Relaxed crystal structures

PdCl2 (R-3), relaxed in r2SCAN+rVV10:
{"group": "R-3", "cell": {"a": 12.916, "c": 8.537}, "sites": [["Pd", "18f", 0.1669, 0.1087, 0.1607], ["Cl", "18f", 0.2739, 0.0507, -0.0017], ["Cl", "18f", 0.0586, 0.1677, 0.3168]]}

PdCl3 (C2/c), relaxed in r2SCAN+rVV10:
{"group": "C2/c", "cell": {"a": 5.974, "b": 10.404, "c": 11.986, "beta": 108.76}, "sites": [["Pd", "4a", 0, 0, 0], ["Pd", "4e", 0, 0.1644, 0.25], ["Cl", "8f", -0.2379, 0.0001, 0.1197], ["Cl", "8f", 0.2276, 0.1581, 0.1231], ["Cl", "8f", -0.2414, 0.3226, 0.1359]]}

PdPtCl6 (C2/c), no spin, relaxed in r2SCAN+rVV10:
{"group": "C2/c", "cell": {"a": 5.96, "b": 10.609, "c": 12.061, "beta": 107.36}, "sites": [["Pd", "4a", 0, 0, 0], ["Pt", "4e", 0, 0.1556, 0.25], ["Cl", "8f", -0.2326, -0.0033, 0.1239], ["Cl", "8f", 0.2297, 0.1505, 0.1235], ["Cl", "8f", -0.2356, 0.3098, 0.1393]]}

PdCl3 (C2/c), relaxed in r2SCAN+rVV10:
{"group": "C2/c", "cell": {"a": 5.99, "b": 10.387, "c": 12.221, "beta": 111.34}, "sites": [["Pd", "4a", 0, 0, 0], ["Pd", "4e", 0, 0.1872, 0.25], ["Cl", "8f", -0.2528, 0.0329, 0.1194], ["Cl", "8f", 0.215, 0.1829, 0.1241], ["Cl", "8f", -0.2676, 0.3541, 0.1504]]}

PdCl3 (R-3), relaxed in r2SCAN+rVV10:
{"group": "R-3", "cell": {"a": 20.916, "c": 8.504}, "sites": [["Pd", "18f", 0.0879, 0.0961, 0.1607], ["Pd", "18f", 0.2979, 0.0272, 0.4984], ["Cl", "18f", 0.1021, -0.0784, -0.0007], ["Cl", "18f", 0.0943, 0.0081, 0.3148], ["Cl", "18f", 0.2152, -0.0663, 0.3302], ["Cl", "18f", 0.3943, 0.0297, 0.3331], ["Cl", "18f", 0.297, 0.1168, 0.3464], ["Cl", "18f", 0.2016, 0.0208, 0.6489]]}

PdCl3 (P3112), relaxed in r2SCAN+rVV10:
{"group": "P3_112", "cell": {"a": 5.994, "c": 17.025}, "sites": [["Pd", "3b", 0.1059, -0.1059, "5/6"], ["Pd", "3a", -0.2183, 0.2183, "1/3"], ["Cl", "6c", 0.0964, -0.424, 0.7515], ["Cl", "6c", -0.2073, -0.1071, 0.7534], ["Cl", "6c", 0.4554, 0.2473, 0.7427]]}
